Relaxed structures from a DFT study of the etch step (*O)SiF3 + FNO(g) → *ONO + SiF4(g) (FNO breaking the last Si-O back bond; once the site has reacted with 2 HF) on amorphous SiO2 with 4.1 OH per nm²

They can include metastable forms, forms that only their symmetry keeps from distorting, and reference structures, such as a clean host or a free molecule. Many lattices were held, and may come from another functional. Learned potentials proposed many of the starting structures, and made any amorphous part.

A slab (4 F, 13 H, 1 N, 60 O and 29 Si atoms), relaxed in r2SCAN+rVV10 with the first 34 atoms held:
107
Lattice="12.0481 0 0 -0.1842 12.0409 0 0 0 25" pbc="T T F"
H 6.495 8.504 6
H 1.397 2.37 6.221
H 5.891 4.253 6.189
H 11.44 11.547 6.235
O 0.269 11.591 6.618
O 0.771 2.226 6.933
O 8.161 3.645 7.092
H 10.633 4.226 7.212
Si 6.606 3.958 7.436
Si 6.571 8.685 7.449
Si 0.771 0.764 7.654
O 7.192 10.182 7.744
H 2.94 4.14 7.884
Si 9.444 3.98 8.027
O 5.941 2.668 8.148
O 7.549 7.546 8.092
O 5.076 8.57 8.086
O 2.237 0.405 8.21
O 6.488 5.182 8.481
O 9.145 0.083 8.704
O 11.695 0.874 8.784
O 9.067 5.368 8.81
O 3.884 10.753 8.875
O 9.703 2.679 8.951
Si 7.654 6.183 8.968
Si 7.948 10.878 9.001
Si 3.326 0.06 9.347
Si 10.2 1.178 9.301
Si 4.285 9.267 9.312
O 8.806 9.659 9.647
O 2.968 8.441 9.835
O 6.863 11.426 10.101
O 5.329 9.28 10.562
O 2.308 11.819 10.685
Si 2.954 4.267 9.349
O 2.97 5.866 9.491
O 4.48 1.152 9.659
Si 5.35 2.518 9.651
O 4.326 3.711 10
O 1.728 3.569 10.182
O 7.341 6.466 10.527
Si 2.87 7.021 10.586
O 6.584 2.658 10.689
O 10.272 1.046 10.906
Si 9.264 9.519 11.197
O 1.453 6.797 11.344
O 10.809 9.903 11.39
O 4.171 7.033 11.568
Si 1.288 3.242 11.721
O 9.017 8.03 11.748
Si 7.142 11.526 11.711
O 11.724 3.08 11.774
O 9.044 3.149 11.904
Si 7.687 7.129 11.95
Si 4.989 8.409 11.919
Si 10.381 2.209 12.035
Si 7.532 2.53 11.999
O 8.356 10.528 12.07
Si 2.054 0.263 12.156
O 7.793 0.95 12.15
O 2.032 1.89 12.251
O 0.364 11.769 12.327
O 6.438 8.018 12.504
O 1.702 4.522 12.662
Si 11.619 10.415 12.685
O 5.938 11.191 12.745
Si 1.217 6.073 12.775
O 4.005 9.227 12.899
O 8.007 6.043 13.086
O 0.551 9.202 13.104
O 6.757 3.057 13.317
O 11.734 6.113 13.333
O 2.793 11.592 13.28
O 10.446 1.514 13.487
O 2.024 7.035 13.829
H 7.221 3.65 13.945
O 10.623 10.881 13.887
Si 3.433 10.275 13.993
Si 1.271 8.408 14.329
H 6.551 1.468 14.39
Si 6.079 11.244 14.395
Si 10.753 0.338 14.544
Si 8.235 6.217 14.687
O 6.657 0.669 14.937
Si 11.299 6.493 14.871
O 2.349 9.462 14.913
O 7.17 10.154 14.935
H 8.089 10.455 14.906
O 4.636 10.756 14.946
O 9.729 6.803 14.959
O 8.045 4.675 15.169
H 7.134 8.13 15.229
O 0.073 0.739 15.304
O 0.085 7.852 15.305
O 7.173 7.178 15.417
O 9.482 0.246 15.567
O 11.569 5.275 15.903
H 0.313 0.13 16.016
H 0.395 4.887 15.986
H 8.228 4.356 16.056
F 8.261 2.313 16.687
N 10.302 9.447 16.799
Si 8.877 0.878 16.899
F 11.504 10.525 16.931
F 7.621 11.962 17.516
O 10.353 8.724 17.651
F 10.008 1.061 17.975

A slab (4 F, 13 H, 1 N, 60 O and 29 Si atoms), relaxed in r2SCAN+rVV10 with the first 34 atoms held:
107
Lattice="12.0481 0 0 -0.1842 12.0409 0 0 0 25" pbc="T T F"
H 6.495 8.504 6
H 1.397 2.37 6.221
H 5.891 4.253 6.189
H 11.44 11.547 6.235
O 0.269 11.591 6.618
O 0.771 2.226 6.933
O 8.161 3.645 7.092
H 10.633 4.226 7.212
Si 6.606 3.958 7.436
Si 6.571 8.685 7.449
Si 0.771 0.764 7.654
O 7.192 10.182 7.744
H 2.94 4.14 7.884
Si 9.444 3.98 8.027
O 5.941 2.668 8.148
O 7.549 7.546 8.092
O 5.076 8.57 8.086
O 2.237 0.405 8.21
O 6.488 5.182 8.481
O 9.145 0.083 8.704
O 11.695 0.874 8.784
O 9.067 5.368 8.81
O 3.884 10.753 8.875
O 9.703 2.679 8.951
Si 7.654 6.183 8.968
Si 7.948 10.878 9.001
Si 3.326 0.06 9.347
Si 10.2 1.178 9.301
Si 4.285 9.267 9.312
O 8.806 9.659 9.647
O 2.968 8.441 9.835
O 6.863 11.426 10.101
O 5.329 9.28 10.562
O 2.308 11.819 10.685
Si 2.964 4.268 9.347
O 2.969 5.867 9.485
Si 5.347 2.513 9.644
O 4.474 1.154 9.654
O 4.34 3.718 10
O 1.745 3.562 10.178
O 7.339 6.462 10.53
Si 2.862 7.019 10.582
O 6.585 2.616 10.677
O 10.28 1.038 10.904
Si 9.22 9.517 11.219
O 1.441 6.797 11.334
O 10.746 9.947 11.462
O 4.164 7.025 11.563
Si 1.304 3.245 11.718
Si 7.11 11.543 11.706
O 11.741 3.083 11.751
O 9.061 3.153 11.829
O 9.004 8.017 11.757
Si 4.988 8.397 11.914
Si 10.396 2.22 12.015
Si 7.561 2.527 11.961
Si 7.682 7.108 11.968
O 8.253 10.48 12.088
Si 2.047 0.265 12.153
O 7.815 0.946 12.187
O 2.048 1.894 12.254
O 0.353 11.793 12.333
O 6.423 7.987 12.522
O 1.71 4.53 12.653
Si 11.578 10.47 12.74
O 5.811 11.318 12.655
Si 1.215 6.078 12.772
O 4.006 9.219 12.893
O 7.996 6 13.086
O 0.51 9.249 13.154
O 6.821 3.151 13.261
O 2.78 11.576 13.275
O 11.743 6.122 13.351
O 10.43 1.567 13.479
O 2.025 7.062 13.803
H 7.453 3.554 13.91
O 10.614 10.973 13.946
Si 3.416 10.258 13.982
H 6.168 1.882 14.173
Si 1.26 8.419 14.333
Si 5.829 11.629 14.271
Si 10.664 0.424 14.597
O 5.848 1.11 14.689
Si 8.407 5.927 14.653
O 8.565 4.33 14.88
Si 11.33 6.504 14.899
O 9.749 6.781 14.936
O 2.366 9.441 14.924
O 4.632 10.755 14.927
O 7.204 10.916 14.866
H 8.01 11.499 15.068
O 0.118 7.847 15.341
O 12.015 0.694 15.444
O 9.328 0.361 15.545
H 9.065 3.861 15.576
O 7.288 6.615 15.615
H 6.479 6.115 15.748
O 11.62 5.274 15.91
H 12.006 1.489 15.988
F 9.949 2.526 16.352
H 0.413 5.207 16.365
N 7.349 10.018 16.637
Si 8.931 1.275 16.908
F 7.701 2.3 16.905
O 6.37 9.73 17.039
F 7.874 0.028 17.392
F 9.82 1.084 18.216

A slab (4 F, 13 H, 1 N, 60 O and 29 Si atoms), relaxed in r2SCAN+rVV10 with the first 34 atoms held:
107
Lattice="12.0481 0 0 -0.1842 12.0409 0 0 0 25" pbc="T T F"
H 6.495 8.504 6
H 1.397 2.37 6.221
H 5.891 4.253 6.189
H 11.44 11.547 6.235
O 0.269 11.591 6.618
O 0.771 2.226 6.933
O 8.161 3.645 7.092
H 10.633 4.226 7.212
Si 6.606 3.958 7.436
Si 6.571 8.685 7.449
Si 0.771 0.764 7.654
O 7.192 10.182 7.744
H 2.94 4.14 7.884
Si 9.444 3.98 8.027
O 5.941 2.668 8.148
O 7.549 7.546 8.092
O 5.076 8.57 8.086
O 2.237 0.405 8.21
O 6.488 5.182 8.481
O 9.145 0.083 8.704
O 11.695 0.874 8.784
O 9.067 5.368 8.81
O 3.884 10.753 8.875
O 9.703 2.679 8.951
Si 7.654 6.183 8.968
Si 7.948 10.878 9.001
Si 3.326 0.06 9.347
Si 10.2 1.178 9.301
Si 4.285 9.267 9.312
O 8.806 9.659 9.647
O 2.968 8.441 9.835
O 6.863 11.426 10.101
O 5.329 9.28 10.562
O 2.308 11.819 10.685
Si 2.964 4.258 9.348
O 2.952 5.857 9.484
Si 5.354 2.513 9.646
O 4.479 1.153 9.656
O 4.343 3.715 10.004
O 1.747 3.531 10.168
O 7.336 6.455 10.531
Si 2.854 7.013 10.578
O 6.617 2.628 10.651
O 10.246 1.034 10.907
Si 9.212 9.531 11.219
O 1.444 6.78 11.346
O 4.166 7.017 11.546
O 10.754 9.891 11.453
O 11.734 3.063 11.748
Si 1.302 3.218 11.708
Si 7.098 11.56 11.715
O 8.978 8.039 11.76
O 9.064 3.142 11.917
Si 4.974 8.393 11.908
Si 10.398 2.195 12.033
Si 7.538 2.563 11.983
Si 7.675 7.112 11.959
Si 2.025 0.239 12.149
O 8.278 10.526 12.091
O 7.745 0.977 12.234
O 2.02 1.864 12.261
O 0.329 11.744 12.251
O 6.406 7.974 12.527
O 1.723 4.497 12.636
O 5.795 11.28 12.636
Si 11.629 10.392 12.703
Si 1.223 6.04 12.778
O 4.002 9.182 12.918
O 8.026 6.035 13.099
O 0.575 9.188 13.11
O 6.714 3.259 13.188
O 2.721 11.509 13.26
O 11.747 6.064 13.354
O 10.479 1.506 13.489
O 2.037 7.01 13.815
H 5.678 2.076 13.907
H 7.176 3.744 13.905
Si 3.391 10.227 13.992
O 10.722 10.899 13.964
O 5.185 1.294 14.234
Si 5.61 11.856 14.172
Si 1.27 8.363 14.336
Si 10.986 0.382 14.543
Si 8.266 6.228 14.696
Si 11.384 6.402 14.929
H 6.568 7.657 14.923
O 2.36 9.397 14.944
O 4.599 10.813 14.891
O 0.475 0.623 14.997
H 7.685 0.575 15.023
O 7.032 11.761 14.989
O 9.794 6.574 15.062
O 7.791 4.785 15.256
O 7.448 7.508 15.284
O 0.088 7.815 15.309
H 0.671 1.404 15.521
F 8.248 2.067 15.451
O 9.958 0.431 15.816
O 11.953 5.275 15.93
N 8.702 10.613 15.868
H 8.093 4.401 16.098
H 11.464 4.461 16.097
F 10.855 2.571 16.349
Si 9.384 1.914 16.611
O 8.428 10.381 16.901
F 8.879 3.34 17.285
F 9 1.055 17.899

A slab (4 F, 13 H, 1 N, 60 O and 29 Si atoms), relaxed in r2SCAN+rVV10 with the first 34 atoms held:
107
Lattice="12.0481 0 0 -0.1842 12.0409 0 0 0 25" pbc="T T F"
H 6.495 8.504 6
H 1.397 2.37 6.221
H 5.891 4.253 6.189
H 11.44 11.547 6.235
O 0.269 11.591 6.618
O 0.771 2.226 6.933
O 8.161 3.645 7.092
H 10.633 4.226 7.212
Si 6.606 3.958 7.436
Si 6.571 8.685 7.449
Si 0.771 0.764 7.654
O 7.192 10.182 7.744
H 2.94 4.14 7.884
Si 9.444 3.98 8.027
O 5.941 2.668 8.148
O 7.549 7.546 8.092
O 5.076 8.57 8.086
O 2.237 0.405 8.21
O 6.488 5.182 8.481
O 9.145 0.083 8.704
O 11.695 0.874 8.784
O 9.067 5.368 8.81
O 3.884 10.753 8.875
O 9.703 2.679 8.951
Si 7.654 6.183 8.968
Si 7.948 10.878 9.001
Si 3.326 0.06 9.347
Si 10.2 1.178 9.301
Si 4.285 9.267 9.312
O 8.806 9.659 9.647
O 2.968 8.441 9.835
O 6.863 11.426 10.101
O 5.329 9.28 10.562
O 2.308 11.819 10.685
Si 2.96 4.264 9.351
O 2.972 5.862 9.488
Si 5.35 2.512 9.644
O 4.479 1.151 9.656
O 4.334 3.709 10.005
O 1.736 3.557 10.184
O 7.338 6.459 10.53
Si 2.869 7.017 10.585
O 6.609 2.632 10.654
O 10.257 1.032 10.908
Si 9.231 9.533 11.211
O 1.454 6.777 11.343
O 10.777 9.906 11.41
O 4.178 7.025 11.557
Si 1.301 3.23 11.725
Si 7.102 11.545 11.72
O 11.737 3.044 11.791
O 8.997 8.038 11.759
O 9.066 3.143 11.903
Si 4.978 8.409 11.918
Si 10.389 2.184 12.043
Si 7.545 2.546 11.97
Si 7.677 7.13 11.95
O 8.302 10.527 12.08
Si 2.047 0.256 12.152
O 7.767 0.968 12.211
O 2.044 1.883 12.265
O 0.343 11.78 12.267
O 6.426 8.012 12.519
O 1.698 4.509 12.665
Si 11.646 10.407 12.666
O 5.824 11.276 12.671
Si 1.213 6.06 12.781
O 3.984 9.209 12.894
O 0.61 9.209 13.046
O 8.004 6.044 13.096
O 6.752 3.224 13.21
O 11.724 6.108 13.328
O 2.753 11.559 13.277
O 10.418 1.499 13.51
O 2.021 7.028 13.822
H 7.246 3.764 13.855
O 10.715 10.869 13.919
Si 3.413 10.256 13.993
H 5.981 1.929 14.098
Si 1.272 8.407 14.304
Si 5.801 11.685 14.29
Si 10.872 0.333 14.538
O 5.562 1.17 14.543
Si 8.217 6.242 14.692
Si 11.328 6.508 14.878
O 2.347 9.44 14.923
O 4.624 10.756 14.919
O 9.734 6.704 14.968
O 7.175 11.188 14.977
O 0.304 0.608 15.144
H 7.034 8.137 15.105
H 7.896 11.814 15.153
O 7.927 4.75 15.319
O 0.055 7.9 15.258
H 0.549 1.49 15.432
O 7.169 7.234 15.411
O 9.724 0.302 15.73
O 11.84 5.386 15.924
H 11.316 4.585 16.014
H 7.242 4.739 15.998
F 10.262 2.989 16.228
F 7.793 2.151 16.476
N 9.801 11.038 16.708
Si 9.08 2.633 17.21
O 8.943 10.934 17.436
F 8.726 3.941 17.997
F 9.579 1.586 18.255

A slab (4 F, 13 H, 1 N, 60 O and 29 Si atoms), relaxed in r2SCAN+rVV10 with the first 34 atoms held:
107
Lattice="12.0481 0 0 -0.1842 12.0409 0 0 0 25" pbc="T T F"
H 6.495 8.504 6
H 1.397 2.37 6.221
H 5.891 4.253 6.189
H 11.44 11.547 6.235
O 0.269 11.591 6.618
O 0.771 2.226 6.933
O 8.161 3.645 7.092
H 10.633 4.226 7.212
Si 6.606 3.958 7.436
Si 6.571 8.685 7.449
Si 0.771 0.764 7.654
O 7.192 10.182 7.744
H 2.94 4.14 7.884
Si 9.444 3.98 8.027
O 5.941 2.668 8.148
O 7.549 7.546 8.092
O 5.076 8.57 8.086
O 2.237 0.405 8.21
O 6.488 5.182 8.481
O 9.145 0.083 8.704
O 11.695 0.874 8.784
O 9.067 5.368 8.81
O 3.884 10.753 8.875
O 9.703 2.679 8.951
Si 7.654 6.183 8.968
Si 7.948 10.878 9.001
Si 3.326 0.06 9.347
Si 10.2 1.178 9.301
Si 4.285 9.267 9.312
O 8.806 9.659 9.647
O 2.968 8.441 9.835
O 6.863 11.426 10.101
O 5.329 9.28 10.562
O 2.308 11.819 10.685
Si 2.949 4.267 9.349
O 2.967 5.865 9.492
Si 5.348 2.519 9.65
O 4.481 1.15 9.659
O 4.32 3.708 10
O 1.721 3.57 10.183
O 7.345 6.468 10.527
Si 2.871 7.021 10.587
O 6.582 2.666 10.688
O 10.27 1.044 10.906
Si 9.27 9.523 11.196
O 1.454 6.798 11.346
O 10.818 9.901 11.387
O 4.173 7.033 11.567
Si 1.287 3.241 11.724
Si 7.146 11.528 11.71
O 11.723 3.071 11.787
O 9.018 8.037 11.752
O 9.043 3.15 11.904
Si 4.99 8.409 11.919
Si 10.375 2.204 12.039
Si 7.528 2.537 11.998
Si 7.69 7.133 11.95
O 7.783 0.955 12.148
O 8.369 10.541 12.067
Si 2.057 0.265 12.156
O 2.038 1.892 12.25
O 0.367 11.771 12.328
O 6.44 8.02 12.504
O 1.699 4.522 12.662
Si 11.63 10.411 12.682
O 5.947 11.181 12.745
Si 1.219 6.074 12.778
O 4.005 9.23 12.894
O 8.013 6.047 13.087
O 0.567 9.202 13.097
O 6.756 3.065 13.317
O 11.736 6.117 13.335
O 2.797 11.595 13.281
O 10.421 1.501 13.489
O 2.029 7.034 13.83
H 7.221 3.657 13.944
O 10.638 10.87 13.89
Si 3.439 10.278 13.992
Si 1.281 8.411 14.328
H 6.558 1.46 14.389
Si 6.09 11.236 14.395
Si 10.755 0.328 14.541
Si 8.239 6.222 14.688
O 6.679 0.66 14.932
Si 11.301 6.502 14.872
O 2.359 9.462 14.914
O 7.179 10.144 14.935
H 8.097 10.446 14.917
O 4.646 10.754 14.944
O 9.731 6.815 14.96
O 8.055 4.679 15.169
H 7.143 8.132 15.24
O 0.069 0.75 15.298
O 0.091 7.86 15.303
O 7.172 7.177 15.417
O 9.496 0.203 15.579
O 11.569 5.289 15.909
H 0.334 0.123 15.988
H 0.393 4.898 15.994
H 8.239 4.363 16.057
F 8.318 2.301 16.684
Si 8.873 0.843 16.898
N 10.598 9.53 16.924
F 11.877 10.529 16.914
F 7.574 11.959 17.486
O 10.675 8.836 17.797
F 9.986 0.967 18.004

A slab (4 F, 13 H, 1 N, 60 O and 29 Si atoms), relaxed in r2SCAN+rVV10 with the first 34 atoms held:
107
Lattice="12.0481 0 0 -0.1842 12.0409 0 0 0 25" pbc="T T F"
H 6.495 8.504 6
H 1.397 2.37 6.221
H 5.891 4.253 6.189
H 11.44 11.547 6.235
O 0.269 11.591 6.618
O 0.771 2.226 6.933
O 8.161 3.645 7.092
H 10.633 4.226 7.212
Si 6.606 3.958 7.436
Si 6.571 8.685 7.449
Si 0.771 0.764 7.654
O 7.192 10.182 7.744
H 2.94 4.14 7.884
Si 9.444 3.98 8.027
O 5.941 2.668 8.148
O 7.549 7.546 8.092
O 5.076 8.57 8.086
O 2.237 0.405 8.21
O 6.488 5.182 8.481
O 9.145 0.083 8.704
O 11.695 0.874 8.784
O 9.067 5.368 8.81
O 3.884 10.753 8.875
O 9.703 2.679 8.951
Si 7.654 6.183 8.968
Si 7.948 10.878 9.001
Si 3.326 0.06 9.347
Si 10.2 1.178 9.301
Si 4.285 9.267 9.312
O 8.806 9.659 9.647
O 2.968 8.441 9.835
O 6.863 11.426 10.101
O 5.329 9.28 10.562
O 2.308 11.819 10.685
Si 2.95 4.272 9.349
O 2.972 5.868 9.498
Si 5.347 2.52 9.649
O 4.479 1.151 9.663
O 4.317 3.707 10
O 1.72 3.572 10.18
O 7.346 6.469 10.527
Si 2.868 7.024 10.594
O 6.578 2.673 10.687
O 10.269 1.044 10.906
Si 9.275 9.524 11.195
O 1.45 6.797 11.347
O 10.824 9.91 11.387
O 4.167 7.043 11.578
Si 1.279 3.257 11.72
O 9.019 8.039 11.75
Si 7.152 11.522 11.715
O 11.717 3.077 11.783
O 9.038 3.151 11.901
Si 4.99 8.417 11.924
Si 10.37 2.207 12.034
Si 7.522 2.538 11.998
Si 7.692 7.134 11.951
Si 2.056 0.275 12.146
O 7.771 0.958 12.146
O 8.389 10.554 12.06
O 2.025 1.903 12.261
O 0.361 11.8 12.342
O 6.439 8.019 12.504
O 1.687 4.53 12.664
Si 11.625 10.429 12.683
Si 1.213 6.086 12.787
O 5.973 11.152 12.764
O 4.005 9.252 12.892
O 8.011 6.039 13.083
O 0.583 9.234 13.085
O 6.758 3.069 13.319
O 11.729 6.147 13.335
O 2.782 11.62 13.29
O 10.431 1.513 13.489
O 2.031 7.059 13.821
H 7.233 3.665 13.934
O 10.643 10.893 13.894
Si 3.442 10.299 13.992
Si 1.287 8.432 14.316
H 6.609 1.411 14.399
Si 6.12 11.197 14.416
Si 10.734 0.339 14.558
Si 8.24 6.219 14.684
O 6.741 0.618 14.946
Si 11.305 6.552 14.875
O 9.726 6.824 14.929
O 2.357 9.487 14.913
O 7.133 10.049 14.947
O 4.636 10.795 14.941
H 0.81 0.984 15.004
O 8.127 4.663 15.18
O 0.085 7.913 15.292
H 7.118 8.085 15.31
O 0.001 0.702 15.438
O 7.143 7.12 15.428
H 7.988 10.256 15.354
O 9.511 0.271 15.613
H 11.312 4.568 15.926
O 11.769 5.413 15.93
H 7.963 4.442 16.101
F 9.249 9.584 16.647
F 8.346 2.285 16.829
N 10.815 9.867 16.939
Si 8.86 0.8 16.963
F 7.517 11.922 17.466
O 11.131 9.304 17.853
F 9.946 0.818 18.102

A slab (4 F, 13 H, 1 N, 60 O and 29 Si atoms), relaxed in r2SCAN+rVV10 with the first 34 atoms held:
107
Lattice="12.0481 0 0 -0.1842 12.0409 0 0 0 25" pbc="T T F"
H 6.495 8.504 6
H 1.397 2.37 6.221
H 5.891 4.253 6.189
H 11.44 11.547 6.235
O 0.269 11.591 6.618
O 0.771 2.226 6.933
O 8.161 3.645 7.092
H 10.633 4.226 7.212
Si 6.606 3.958 7.436
Si 6.571 8.685 7.449
Si 0.771 0.764 7.654
O 7.192 10.182 7.744
H 2.94 4.14 7.884
Si 9.444 3.98 8.027
O 5.941 2.668 8.148
O 7.549 7.546 8.092
O 5.076 8.57 8.086
O 2.237 0.405 8.21
O 6.488 5.182 8.481
O 9.145 0.083 8.704
O 11.695 0.874 8.784
O 9.067 5.368 8.81
O 3.884 10.753 8.875
O 9.703 2.679 8.951
Si 7.654 6.183 8.968
Si 7.948 10.878 9.001
Si 3.326 0.06 9.347
Si 10.2 1.178 9.301
Si 4.285 9.267 9.312
O 8.806 9.659 9.647
O 2.968 8.441 9.835
O 6.863 11.426 10.101
O 5.329 9.28 10.562
O 2.308 11.819 10.685
Si 2.957 4.266 9.348
O 2.972 5.865 9.488
O 4.481 1.151 9.66
Si 5.352 2.517 9.651
O 4.329 3.71 10
O 1.731 3.567 10.179
O 7.342 6.467 10.527
Si 2.872 7.019 10.583
O 6.586 2.655 10.69
O 10.27 1.044 10.906
Si 9.264 9.52 11.197
O 1.454 6.794 11.34
O 10.809 9.904 11.39
O 4.174 7.03 11.564
Si 1.289 3.241 11.718
Si 7.141 11.525 11.712
O 11.724 3.083 11.765
O 9.016 8.032 11.75
O 9.045 3.146 11.91
Si 4.987 8.408 11.917
Si 10.385 2.209 12.034
Si 7.531 2.53 12.003
Si 7.686 7.132 11.95
O 8.356 10.529 12.07
Si 2.055 0.261 12.157
O 7.788 0.948 12.158
O 2.03 1.888 12.25
O 0.366 11.765 12.332
O 6.436 8.021 12.504
O 1.702 4.519 12.659
Si 11.617 10.413 12.687
O 5.936 11.186 12.745
Si 1.219 6.07 12.771
O 3.995 9.224 12.89
O 8.003 6.047 13.09
O 0.544 9.196 13.105
O 6.754 3.061 13.318
O 11.735 6.111 13.327
O 2.797 11.592 13.281
O 10.466 1.515 13.485
O 2.025 7.033 13.824
H 7.212 3.658 13.945
O 10.619 10.881 13.887
Si 3.43 10.269 13.99
Si 1.268 8.402 14.327
H 6.533 1.466 14.395
Si 6.074 11.239 14.395
Si 10.747 0.336 14.547
Si 8.231 6.23 14.689
O 6.629 0.667 14.943
Si 11.3 6.486 14.865
O 2.344 9.459 14.911
O 7.178 10.161 14.935
H 8.092 10.476 14.911
O 4.638 10.733 14.945
O 9.731 6.803 14.956
O 8.024 4.694 15.183
H 7.152 8.16 15.218
O 0.059 0.726 15.328
O 0.086 7.844 15.305
O 7.183 7.209 15.415
O 9.459 0.263 15.548
O 11.564 5.262 15.892
H 0.382 4.854 15.954
H 0.267 0.139 16.067
H 8.193 4.382 16.075
F 8.231 2.316 16.678
N 10.122 9.408 16.742
Si 8.885 0.899 16.893
F 11.267 10.529 16.956
O 10.19 8.643 17.555
F 7.666 11.969 17.551
F 10.041 1.127 17.933

A slab (4 F, 13 H, 1 N, 60 O and 29 Si atoms), relaxed in r2SCAN+rVV10 with the first 34 atoms held:
107
Lattice="12.0481 0 0 -0.1842 12.0409 0 0 0 25" pbc="T T F"
H 6.495 8.504 6
H 1.397 2.37 6.221
H 5.891 4.253 6.189
H 11.44 11.547 6.235
O 0.269 11.591 6.618
O 0.771 2.226 6.933
O 8.161 3.645 7.092
H 10.633 4.226 7.212
Si 6.606 3.958 7.436
Si 6.571 8.685 7.449
Si 0.771 0.764 7.654
O 7.192 10.182 7.744
H 2.94 4.14 7.884
Si 9.444 3.98 8.027
O 5.941 2.668 8.148
O 7.549 7.546 8.092
O 5.076 8.57 8.086
O 2.237 0.405 8.21
O 6.488 5.182 8.481
O 9.145 0.083 8.704
O 11.695 0.874 8.784
O 9.067 5.368 8.81
O 3.884 10.753 8.875
O 9.703 2.679 8.951
Si 7.654 6.183 8.968
Si 7.948 10.878 9.001
Si 3.326 0.06 9.347
Si 10.2 1.178 9.301
Si 4.285 9.267 9.312
O 8.806 9.659 9.647
O 2.968 8.441 9.835
O 6.863 11.426 10.101
O 5.329 9.28 10.562
O 2.308 11.819 10.685
Si 2.949 4.267 9.35
O 2.968 5.866 9.494
Si 5.348 2.519 9.65
O 4.481 1.15 9.659
O 4.32 3.707 10
O 1.72 3.572 10.184
O 7.344 6.468 10.527
Si 2.871 7.022 10.588
O 6.582 2.666 10.687
O 10.27 1.044 10.906
Si 9.269 9.522 11.196
O 1.454 6.798 11.349
O 10.817 9.9 11.388
O 4.173 7.035 11.569
Si 1.287 3.242 11.725
Si 7.146 11.528 11.71
O 11.723 3.069 11.79
O 9.019 8.035 11.75
O 9.044 3.15 11.905
Si 7.691 7.132 11.95
Si 4.991 8.41 11.92
Si 10.375 2.203 12.04
Si 7.529 2.537 11.998
O 7.785 0.955 12.147
O 8.368 10.539 12.068
Si 2.057 0.266 12.156
O 2.039 1.892 12.249
O 0.365 11.772 12.327
O 6.441 8.021 12.503
O 1.698 4.522 12.664
Si 11.631 10.41 12.68
O 5.946 11.186 12.745
Si 1.219 6.074 12.78
O 4.009 9.232 12.896
O 8.012 6.046 13.087
O 0.572 9.203 13.093
O 6.756 3.064 13.316
O 11.737 6.119 13.341
O 2.795 11.596 13.281
O 10.419 1.498 13.49
O 2.029 7.034 13.833
H 7.221 3.657 13.943
O 10.641 10.865 13.892
Si 3.44 10.281 13.992
Si 1.283 8.414 14.326
H 6.557 1.467 14.383
Si 6.089 11.243 14.394
Si 10.755 0.325 14.541
Si 8.238 6.223 14.688
O 6.677 0.669 14.929
Si 11.299 6.51 14.875
O 2.362 9.463 14.913
O 7.176 10.151 14.938
H 8.094 10.452 14.921
O 4.645 10.762 14.944
O 9.729 6.819 14.959
O 8.056 4.68 15.17
H 7.144 8.133 15.243
O 0.066 0.744 15.301
O 0.09 7.87 15.302
O 7.167 7.177 15.413
O 9.495 0.195 15.579
O 11.571 5.302 15.919
H 0.354 0.106 15.974
H 0.391 4.899 15.986
H 8.252 4.363 16.054
F 8.347 2.309 16.687
Si 8.876 0.841 16.899
F 0.073 10.567 16.926
N 10.817 9.612 17.083
F 7.558 11.979 17.486
O 10.984 8.892 17.922
F 9.988 0.938 18.008

A slab (13 H, 1 N, 60 O and 28 Si atoms), relaxed in r2SCAN+rVV10 with the first 34 atoms held:
102
Lattice="12.0481 0 0 -0.1842 12.0409 0 0 0 25" pbc="T T F"
H 6.495 8.504 6
H 1.397 2.37 6.221
H 5.891 4.253 6.189
H 11.44 11.547 6.235
O 0.269 11.591 6.618
O 0.771 2.226 6.933
O 8.161 3.645 7.092
H 10.633 4.226 7.212
Si 6.606 3.958 7.436
Si 6.571 8.685 7.449
Si 0.771 0.764 7.654
O 7.192 10.182 7.744
H 2.94 4.14 7.884
Si 9.444 3.98 8.027
O 5.941 2.668 8.148
O 7.549 7.546 8.092
O 5.076 8.57 8.086
O 2.237 0.405 8.21
O 6.488 5.182 8.481
O 9.145 0.083 8.704
O 11.695 0.874 8.784
O 9.067 5.368 8.81
O 3.884 10.753 8.875
O 9.703 2.679 8.951
Si 7.654 6.183 8.968
Si 7.948 10.878 9.001
Si 3.326 0.06 9.347
Si 10.2 1.178 9.301
Si 4.285 9.267 9.312
O 8.806 9.659 9.647
O 2.968 8.441 9.835
O 6.863 11.426 10.101
O 5.329 9.28 10.562
O 2.308 11.819 10.685
Si 2.944 4.267 9.351
O 2.969 5.866 9.493
Si 5.346 2.52 9.647
O 4.483 1.149 9.661
O 4.314 3.703 10.002
O 1.712 3.577 10.187
O 7.35 6.466 10.53
Si 2.871 7.021 10.589
O 6.589 2.676 10.673
O 10.262 1.04 10.906
Si 9.275 9.527 11.194
O 1.457 6.792 11.351
O 10.83 9.888 11.37
O 4.175 7.034 11.568
Si 1.283 3.243 11.73
Si 7.15 11.529 11.714
O 11.722 3.052 11.808
O 9.014 8.045 11.756
O 9.047 3.144 11.918
Si 4.989 8.412 11.919
Si 10.372 2.188 12.05
Si 7.524 2.549 11.99
Si 7.689 7.136 11.952
O 8.396 10.568 12.058
Si 2.057 0.272 12.151
O 7.755 0.967 12.158
O 2.045 1.897 12.249
O 0.364 11.778 12.31
O 6.439 8.026 12.502
O 1.693 4.52 12.67
Si 11.661 10.394 12.651
Si 1.22 6.075 12.786
O 5.961 11.162 12.756
O 3.997 9.234 12.888
O 0.631 9.202 13.035
O 8.006 6.053 13.097
O 6.733 3.114 13.284
O 11.742 6.135 13.349
O 2.793 11.606 13.281
O 10.402 1.463 13.493
O 2.045 7.032 13.833
H 7.188 3.705 13.914
O 10.697 10.822 13.893
Si 3.442 10.287 13.983
H 6.442 1.54 14.312
Si 1.298 8.419 14.299
Si 6.074 11.301 14.406
Si 10.761 0.28 14.526
Si 8.227 6.285 14.694
O 6.539 0.768 14.895
Si 11.307 6.553 14.882
O 9.733 6.827 14.949
O 2.355 9.481 14.909
O 4.639 10.763 14.941
O 7.208 10.308 15.018
O 7.985 4.766 15.248
O 0.08 0.754 15.262
O 0.094 7.919 15.272
H 7.235 8.253 15.257
H 8.031 10.759 15.278
O 7.182 7.291 15.385
O 9.521 0.072 15.612
H 0.488 0.155 15.892
O 11.609 5.365 15.942
H 0.467 5.087 16.094
H 8.002 4.602 16.194
N 9.132 1.363 16.355
O 8.344 1.138 17.157
